Relaxed structures: Pnma Sb2S3(100) on P-43m Cu3TaSe4(110)

2 cells of Sb2S3(100) on 2 of Cu3TaSe4(110), with [010] along [1-10]; the film is strained by +3.5% and +0.2% in the plane and −1.2% along its normal. The learned potential PET-MAD placed the film on the substrate, for up to three pairs of terminations. DFT then relaxed up to 6 Å on each side of the interface, with the rest of the substrate held and the rest of the film rigid, and the same atoms of each slab alone.

The interface (30 Cu, 48 S, 32 Sb, 40 Se and 10 Ta atoms), relaxed in r2SCAN+rVV10:
160
Lattice="0 7.947 0 -11.2388 0 0 0 0 57.6" pbc="T T F"
Se -6.952 4.203 7.218
Se -1.333 4.203 7.218
Cu -8.183 6.09 7.714
Cu -2.563 6.09 7.714
Se -9.832 2.013 9.167
Se -4.212 2.013 9.167
Cu -11.23 3.996 9.235
Ta -8.425 3.965 9.183
Cu -5.61 3.996 9.235
Ta -2.805 3.965 9.183
Se -9.85 6.023 9.33
Se -4.231 6.023 9.33
Se -7.018 0.001 11.207
Se -1.399 0.001 11.207
Cu -8.491 1.962 11.187
Cu -2.872 1.962 11.187
Se -7.035 3.929 11.198
Se -1.415 3.929 11.198
Cu -8.383 5.931 11.256
Cu -2.764 5.931 11.256
Ta -8.429 0 13.202
Cu -5.619 0 13.202
Ta -2.81 0 13.202
Cu 0 0 13.202
Se -9.842 1.998 13.202
Se -4.222 1.998 13.202
Se -9.842 5.949 13.202
Se -4.222 5.949 13.202
Se -7.017 0 15.2
Se -1.397 0 15.2
Cu -8.429 1.987 15.189
Cu -2.81 1.987 15.189
Se -7.017 3.973 15.178
Se -1.397 3.973 15.178
Cu -8.429 5.96 15.189
Cu -2.81 5.96 15.189
Se -9.842 1.976 17.176
Se -4.222 1.976 17.176
Ta -8.429 3.973 17.176
Cu -5.619 3.973 17.176
Ta -2.81 3.973 17.176
Cu 0 3.973 17.176
Se -9.842 5.971 17.176
Se -4.222 5.971 17.176
Se -7.017 0 19.152
Se -1.397 0 19.152
Cu -8.429 1.987 19.163
Cu -2.81 1.987 19.163
Se -7.017 3.973 19.174
Se -1.397 3.973 19.174
Cu -8.429 5.96 19.163
Cu -2.81 5.96 19.163
Ta -8.429 0 21.149
Cu -5.619 0 21.149
Ta -2.81 0 21.149
Cu 0 0 21.149
Se -9.842 1.998 21.149
Se -4.222 1.998 21.149
Se -9.842 5.949 21.149
Se -4.222 5.949 21.149
Cu -8.371 2.006 23.091
Cu -2.87 1.981 23.139
Se -6.944 4 23.092
Se -1.448 3.959 23.069
Cu -8.379 5.947 23.098
Se -6.997 7.946 23.137
Se -1.409 0.013 23.151
Cu -2.814 5.974 23.193
Cu -11.196 3.883 24.982
Se -9.898 5.929 24.996
Se -9.728 1.972 25.077
Se -4.271 2.014 25.113
Ta -2.776 3.907 25.134
Ta -8.384 3.965 25.061
Cu -5.56 4.076 25.091
Se -4.067 6.002 25.35
Se -1.291 3.712 27.004
Se -7.017 4.149 27.103
Cu -9.072 5.434 27.16
Cu -2.706 5.601 27.333
S -10.62 1.002 28.819
S -10.371 5.329 28.951
S -2.575 6.655 29.289
Sb -8.867 7.24 29.469
Sb -8.815 3.302 29.57
S -1.993 3.106 30.107
S -7.134 4.951 30.619
S -6.915 1.333 30.701
Sb -0.478 1.366 31.017
Sb -1.361 5.293 30.957
Sb -4.625 7.056 31.099
Sb -4.938 2.933 31.409
S -9.968 2.991 31.833
S -9.555 7.202 31.867
S -3.626 0.988 32.366
S -3.457 5.341 32.455
Sb -7.975 0.929 32.914
Sb -7.781 5.061 32.999
S -6.231 6.978 33.421
S -6.043 3.254 33.592
S -0.744 1.24 34.49
S -0.744 5.214 34.49
Sb -2.465 3.267 35.133
Sb -2.465 7.241 35.133
S -9.21 3.212 35.428
S -9.21 7.186 35.428
S -4.206 1.225 36.211
S -4.206 5.199 36.211
Sb -10.43 1.228 36.49
Sb -10.43 5.202 36.49
Sb -6.509 3.236 37.115
Sb -6.509 7.209 37.115
S -1.481 3.235 37.387
S -1.481 7.209 37.387
S -7.716 1.248 38.189
S -7.716 5.221 38.189
Sb -3.232 1.196 38.471
Sb -3.232 5.169 38.471
S -4.946 3.223 39.105
S -4.946 7.197 39.105
S -10.572 1.238 40.143
S -10.572 5.211 40.143
Sb -8.855 3.191 40.788
Sb -8.855 7.165 40.788
S -2.11 3.239 41.075
S -2.11 7.212 41.075
S -7.108 1.247 41.867
S -7.108 5.22 41.867
Sb -0.891 1.256 42.139
Sb -0.891 5.23 42.139
Sb -4.81 3.222 42.771
Sb -4.81 7.196 42.771
S -9.835 3.212 43.041
S -9.835 7.186 43.041
S -3.597 1.231 43.84
S -3.597 5.205 43.84
Sb -8.089 1.271 44.119
Sb -8.089 5.245 44.119
S -6.372 3.227 44.766
S -6.372 7.2 44.766
S -0.664 1.232 45.783
S -0.664 5.206 45.783
Sb -2.407 3.236 46.425
Sb -2.407 7.21 46.425
S -9.167 3.213 46.806
S -9.167 7.187 46.806
S -4.127 1.227 47.459
S -4.127 5.2 47.459
Sb -10.461 1.232 47.824
Sb -10.461 5.205 47.824
Sb -6.659 3.215 48.461
Sb -6.659 7.188 48.461
S -1.401 3.211 48.66
S -1.401 7.185 48.66
S -7.729 1.224 49.624
S -7.729 5.197 49.624
Sb -3.285 1.229 49.738
Sb -3.285 5.203 49.738
S -4.907 3.21 50.381
S -4.907 7.184 50.381

The strained slab of Pnma Sb2S3(100) alone (48 S and 32 Sb atoms), relaxed in r2SCAN+rVV10:
80
Lattice="0 7.947 0 -11.2388 0 0 0 0 34.56" pbc="T T F"
S -10.541 1.178 6.522
S -10.541 5.151 6.521
Sb -8.903 3.172 7.176
Sb -8.903 7.145 7.176
S -2.116 3.163 7.321
S -2.116 7.136 7.322
S -7.047 1.178 8.252
S -7.047 5.151 8.252
Sb -1.003 1.177 8.46
Sb -1.003 5.151 8.46
Sb -4.813 3.166 9.095
Sb -4.813 7.14 9.095
S -9.758 3.163 9.45
S -9.758 7.137 9.45
S -3.535 1.174 10.126
S -3.536 5.147 10.125
Sb -8.027 1.202 10.497
Sb -8.027 5.175 10.498
S -6.276 3.166 11.126
S -6.276 7.139 11.126
S -0.723 1.187 12.142
S -0.723 5.16 12.142
Sb -2.444 3.214 12.786
Sb -2.444 7.188 12.786
S -9.189 3.159 13.08
S -9.189 7.133 13.08
S -4.185 1.172 13.863
S -4.185 5.146 13.863
Sb -10.409 1.175 14.142
Sb -10.409 5.148 14.142
Sb -6.489 3.182 14.767
Sb -6.489 7.156 14.767
S -1.46 3.182 15.039
S -1.46 7.156 15.039
S -7.695 1.194 15.841
S -7.695 5.168 15.841
Sb -3.211 1.143 16.123
Sb -3.211 5.116 16.123
S -4.925 3.17 16.758
S -4.925 7.143 16.758
S -10.551 1.185 17.795
S -10.551 5.158 17.795
Sb -8.834 3.138 18.44
Sb -8.834 7.112 18.44
S -2.089 3.186 18.727
S -2.089 7.159 18.727
S -7.087 1.194 19.519
S -7.087 5.167 19.519
Sb -0.87 1.203 19.791
Sb -0.87 5.176 19.791
Sb -4.789 3.169 20.423
Sb -4.789 7.142 20.423
S -9.814 3.159 20.693
S -9.814 7.133 20.693
S -3.576 1.178 21.492
S -3.576 5.151 21.492
Sb -8.068 1.218 21.771
Sb -8.068 5.192 21.771
S -6.351 3.173 22.418
S -6.351 7.147 22.418
S -0.643 1.179 23.435
S -0.643 5.152 23.435
Sb -2.386 3.183 24.078
Sb -2.386 7.157 24.078
S -9.146 3.16 24.458
S -9.146 7.134 24.458
S -4.106 1.173 25.112
S -4.106 5.147 25.112
Sb -10.44 1.178 25.476
Sb -10.44 5.152 25.476
Sb -6.638 3.161 26.113
Sb -6.638 7.135 26.113
S -1.38 3.158 26.312
S -1.38 7.132 26.312
S -7.708 1.17 27.276
S -7.708 5.144 27.276
Sb -3.264 1.176 27.39
Sb -3.264 5.15 27.39
S -4.886 3.157 28.033
S -4.886 7.13 28.033
